Crystal record: W2GaSi3 (P4mm)

The starting structure is a guess, made by putting other elements into another crystal's structure, and relaxing or resizing it with learned potentials.

Method
Our DFT code relaxed the cell in r2SCAN, with our DFT code's soft PAW datasets, plane waves to 500 eV, Gaussian smearing of 0.1 eV. A copy was also relaxed with PBEsol (our DFT code).

Computing times, on virtual CPUs of a shared AMD EPYC server
Method | k-points | One run
r2SCAN (our DFT code) | 13×13×5 | 57 s on 1 CPU
PBEsol (our DFT code) | 13×13×5 | 30 s on 1 CPU
mBEEF (VASP) | 13×13×5 | not given
SCAN (GPAW) | 13×13×5 | not given
HSE06 (our DFT code) | 11×11×4 | 53 s on 4 CPUs
HSE03 (our DFT code) | 11×11×4 | 48 s on 4 CPUs
One run is the wall time to compute the 6-atom cell from scratch, at fixed geometry with those k-points, plus any analysis of its bands, orbitals and charges, which differs between methods.

The plasma energy is the unscreened one, from the bands' slopes on the Fermi surface, which was sampled on a fine grid of its own, and not on the k-mesh. It is not the plasmon's energy, which is shifted by transitions between bands. Among metals that have been measured, Drude fits to optical data mostly come within 10% of such values for simple and noble metals. They are up to about 40% lower for transition metals and their compounds, and lower still for strongly correlated ones. The mean over directions is a root mean square, and can be far from the value in any one direction: here the values in the basal plane and along c differ by a factor of up to 1.9. Spin-orbit coupling can matter with W: in tests on metals with 5d elements, it lowered the plasma energy by 5% typically and 17% at most. The resistivity is only the part that phonons cause in a perfect, ordered crystal, by the Boltzmann equation with harmonic phonons and no thermal expansion. In tests, half of 74 compounds measured 1.1 to 2 times r2SCAN's value, or 1.2 to 2.1 times PBEsol's, in part from their defects. A quarter measured more, carbides often several times as much, and a few about a third less than was computed. Spin-orbit coupling is left out, and can matter with W: in tests with Ta, W, Re, Ir and Pt, leaving it out put the resistivity 4 to 36% low. The mean over directions is the inverse of the mean conductivity, and is near a polycrystal's value.

Structure
data_W2GaSi3
_symmetry_space_group_name_H-M 'P4mm'
_symmetry_Int_Tables_number 99
_cell_length_a 3.216
_cell_length_b 3.216
_cell_length_c 8.038
_cell_angle_alpha 90
_cell_angle_beta 90
_cell_angle_gamma 90
loop_
_atom_site_label
_atom_site_fract_x
_atom_site_fract_y
_atom_site_fract_z
Si1 0 0 0.3289
Si2 0.5 0.5 0.161
Si3 0.5 0.5 0.8331
Ga1 0 0 0.6635
W1 0 0 0.0001
W2 0.5 0.5 0.4826

Properties
Property | r2SCAN | PBEsol
Formation energy (eV/atom) | −0.191 | −0.313
Volume per atom (Å³) | 13.86 | 13.78
Resistivity from phonons at 300 K (mean over directions), in μΩ cm | 22.2 | 20.8
Drude plasma energy (mean over directions), in eV | 3.63 | 3.57

It has no band gap in r2SCAN, and the states at the Fermi level are mainly W d. It has none in HSE06 or HSE03 either.

Stability
At 0 K, r2SCAN finds no imaginary vibration in a supercell of 192 atoms.